Relaxed structures: Rb2LiCrI6

In Rb2LiCrI6, every Li atom was replaced by Na, K, Cu or Ag. Each began in the structure of Rb2LiCrI6, and the atoms and the lattice relaxed within its symmetry.

Rb2LiCrI6 (P-3m1), spin-polarized, relaxed in HSE06 (VASP):
{"group": "P-3m1", "cell": {"a": 8.113, "c": 7.083}, "sites": [["Cr", "1b", 0, 0, 0.5], ["I", "6i", 0.1587, 0.3173, 0.7283], ["Li", "1a", 0, 0, 0], ["Rb", "2d", "1/3", "2/3", 0.3076]]}

Rb2LiCrI6 (P-3m1), spin-polarized, relaxed in r2SCAN (VASP):
{"group": "P-3m1", "cell": {"a": 8.049, "c": 6.996}, "sites": [["Cr", "1b", 0, 0, 0.5], ["I", "6i", 0.1611, 0.3221, 0.7303], ["Li", "1a", 0, 0, 0], ["Rb", "2d", "1/3", "2/3", 0.2946]]}

Rb2NaCrI6 (P-3m1), spin-polarized, relaxed in PBEsol (VASP):
{"group": "P-3m1", "cell": {"a": 7.926, "c": 7.541}, "sites": [["Cr", "1b", 0, 0, 0.5], ["I", "6i", 0.1621, 0.3243, 0.7089], ["Na", "1a", 0, 0, 0], ["Rb", "2d", "1/3", "2/3", 0.3258]]}

Rb2NaCrI6 (P-3m1), spin-polarized, relaxed in r2SCAN (VASP):
{"group": "P-3m1", "cell": {"a": 8.104, "c": 7.52}, "sites": [["Cr", "1b", 0, 0, 0.5], ["I", "6i", 0.1613, 0.3227, 0.713], ["Na", "1a", 0, 0, 0], ["Rb", "2d", "1/3", "2/3", 0.3218]]}

Rb2KCrI6 (P-3m1), spin-polarized, relaxed in PBEsol (VASP):
{"group": "P-3m1", "cell": {"a": 7.952, "c": 8.447}, "sites": [["Cr", "1b", 0, 0, 0.5], ["I", "6i", 0.1612, 0.3224, 0.6873], ["K", "1a", 0, 0, 0], ["Rb", "2d", "1/3", "2/3", 0.3572]]}

Rb2KCrI6 (P-3m1), spin-polarized, relaxed in r2SCAN (VASP):
{"group": "P-3m1", "cell": {"a": 8.142, "c": 8.499}, "sites": [["Cr", "1b", 0, 0, 0.5], ["I", "6i", 0.1604, 0.3207, 0.6892], ["K", "1a", 0, 0, 0], ["Rb", "2d", "1/3", "2/3", 0.3575]]}

Rb2CuCrI6 (P-3m1), spin-polarized, unstable to distortion according to a learned potential, relaxed in PBEsol (VASP):
{"group": "P-3m1", "cell": {"a": 7.851, "c": 6.616}, "sites": [["Cr", "1b", 0, 0, 0.5], ["Cu", "1a", 0, 0, 0], ["I", "6i", 0.1623, 0.3246, 0.7404], ["Rb", "2d", "1/3", "2/3", 0.276]]}

Rb2CuCrI6 (P-3m1), spin-polarized, unstable to distortion according to a learned potential, relaxed in r2SCAN (VASP):
{"group": "P-3m1", "cell": {"a": 8.019, "c": 6.762}, "sites": [["Cr", "1b", 0, 0, 0.5], ["Cu", "1a", 0, 0, 0], ["I", "6i", 0.1614, 0.3227, 0.7399], ["Rb", "2d", "1/3", "2/3", 0.2763]]}

Rb2AgCrI6 (P-3m1), spin-polarized, relaxed in PBEsol (VASP):
{"group": "P-3m1", "cell": {"a": 7.891, "c": 7.024}, "sites": [["Ag", "1a", 0, 0, 0], ["Cr", "1b", 0, 0, 0.5], ["I", "6i", 0.1634, 0.3268, 0.7238], ["Rb", "2d", "1/3", "2/3", 0.2941]]}

Rb2AgCrI6 (P-3m1), spin-polarized, relaxed in r2SCAN (VASP):
{"group": "P-3m1", "cell": {"a": 8.072, "c": 7.173}, "sites": [["Ag", "1a", 0, 0, 0], ["Cr", "1b", 0, 0, 0.5], ["I", "6i", 0.1623, 0.3247, 0.7231], ["Rb", "2d", "1/3", "2/3", 0.2973]]}
